Relaxed crystal structures

Na3SbS4 (I-43m), relaxed in PBE:
{"group": "I-43m", "cell": {"a": 7.256}, "sites": [["Na", "6b", 0, 0.5, 0.5], ["Sb", "2a", 0, 0, 0], ["S", "8c", 0.1884, 0.1884, 0.1884]]}

Na3TaS4 (P-421c), relaxed in PBE:
{"group": "P-42_1c", "cell": {"a": 7.173, "c": 7.4}, "sites": [["Na", "4d", 0, 0.5, 0.4124], ["Na", "2a", 0, 0, 0], ["Ta", "2b", 0, 0, 0.5], ["S", "8e", 0.2878, 0.3444, 0.1755]]}

Na3TaS4 (I-43m), relaxed in PBE:
{"group": "I-43m", "cell": {"a": 7.218}, "sites": [["Na", "6b", 0, 0.5, 0.5], ["Ta", "2a", 0, 0, 0], ["S", "8c", 0.1835, 0.1835, 0.1835]]}

Na3SbS4 (Cmc21), relaxed in PBE:
{"group": "Cmc2_1", "cell": {"a": 10.242, "b": 10.42, "c": 7.218}, "sites": [["Na", "4a", 0, 0.2058, 0.5], ["Na", "8b", 0.2248, 0.5282, 0.0001], ["Sb", "4a", 0, 0.2528, 0.0007], ["S", "4a", 0, 0.4241, 0.2168], ["S", "4a", 0, 0.0559, 0.1641], ["S", "8b", 0.188, 0.2658, 0.8123]]}

NaAuS (Fddd), relaxed in PBE:
{"group": "Fddd", "origin": 2, "cell": {"a": 11.875, "b": 10.158, "c": 9.379}, "sites": [["Na", "16e", 0.4753, 0.125, 0.125], ["Au", "16c", 0, 0, 0], ["S", "16g", 0.125, 0.125, 0.8621]]}

NaAgS (Fddd), relaxed in PBE:
{"group": "Fddd", "origin": 2, "cell": {"a": 12.459, "b": 9.692, "c": 9.512}, "sites": [["Na", "16e", 0.4848, 0.125, 0.125], ["Ag", "16c", 0, 0, 0], ["S", "16g", 0.125, 0.125, 0.8581]]}

NaAuS (P42/ncm), relaxed in PBE:
{"group": "P4_2/ncm", "origin": 2, "cell": {"a": 5.189, "c": 10.688}, "sites": [["Na", "4b", 0.75, 0.25, 0.75], ["Au", "4d", 0, 0, 0], ["S", "4e", 0.25, 0.25, 0.1351]]}

LiAuS (P42/ncm), relaxed in PBE:
{"group": "P4_2/ncm", "origin": 2, "cell": {"a": 4.66, "c": 10.628}, "sites": [["Li", "4b", 0.75, 0.25, 0.75], ["Au", "4d", 0, 0, 0], ["S", "4e", 0.25, 0.25, 0.157]]}

Na3TaS4 (R3c), relaxed in PBE:
{"group": "R3c", "cell": {"a": 10.504, "c": 12.023}, "sites": [["Na", "18b", 0.3173, 0.1081, 0.167], ["Ta", "6a", 0, 0, -0.026], ["S", "6a", 0, 0, 0.1625], ["S", "18b", 0.2371, 0.1541, 0.9152]]}

Na3SbS4 (R3c), relaxed in PBE:
{"group": "R3c", "cell": {"a": 10.413, "c": 12.319}, "sites": [["Na", "18b", 0.3215, 0.1223, 0.167], ["Sb", "6a", 0, 0, 0.9855], ["S", "6a", 0, 0, 0.1765], ["S", "18b", 0.2477, 0.143, 0.9233]]}
